Relaxed structures from a DFT study of the gas-phase reaction Hf(CH3)2Cp2 + cyclo[NHSiH2NHSiH2] → Hf(cyclo[NSiH2NHSiH2])(CH3)2Cp + CpH; second reactant: a molecular model of a silazane ring of two Si, surface modeled: silicon nitride

They can include metastable forms and fragments. Learned potentials proposed many of the starting structures.

A free molecule (7 C, 16 H, 1 Hf, 2 N and 2 Si atoms, singlet), relaxed in ωB97X-D3(BJ):
28
pbc="F F F"
Hf -0.561 -0.335 -0.023
C -0.602 -2.144 -1.325
H -0.685 -1.81 -2.378
H 0.307 -2.768 -1.258
H -1.469 -2.799 -1.125
C -2.451 0.708 -0.588
H -3.356 0.129 -0.329
H -2.455 0.846 -1.687
H -2.563 1.711 -0.139
C -1.286 0.034 2.365
H -2.06 0.777 2.56
C 0.112 0.275 2.32
H 0.601 1.236 2.485
C 0.759 -0.952 2.021
H 1.833 -1.095 1.901
C -0.239 -1.951 1.882
H -0.067 -3 1.642
C -1.5 -1.34 2.097
H -2.47 -1.835 2.037
N 0.93 0.804 -0.801
Si 1.448 1.164 -2.424
H 0.457 1.918 -3.24
H 1.856 -0.026 -3.22
N 2.748 2.106 -1.772
H 3.481 2.661 -2.172
Si 2.231 1.756 -0.159
H 1.804 2.933 0.649
H 3.196 0.994 0.682
